Relaxed surfaces of InNbO3 (R-3)

Miller indices refer to the conventional cell with roughly a = 5.4 Å, c = 18.0 Å. A slab's termination, or an adsorbate's site, needn't be the most stable one. Unless it was free, the lattice is the bulk crystal's, which may come from another functional.

A (0001) slab (2 In, 2 Nb and 6 O atoms), relaxed in r2SCAN:
10
Lattice="5.2942 0 0 -2.6471 4.5849 0 0 0 19.8321" pbc="T T F"
In 0 0 7.393
O 3.318 0.015 8.822
O 1.001 1.704 8.822
O 3.622 2.866 8.822
Nb 0 3.057 9.718
Nb 2.647 1.528 10.115
O -0.975 1.718 11.01
O 1.646 2.881 11.01
O -0.671 4.57 11.01
In 0 0 12.439
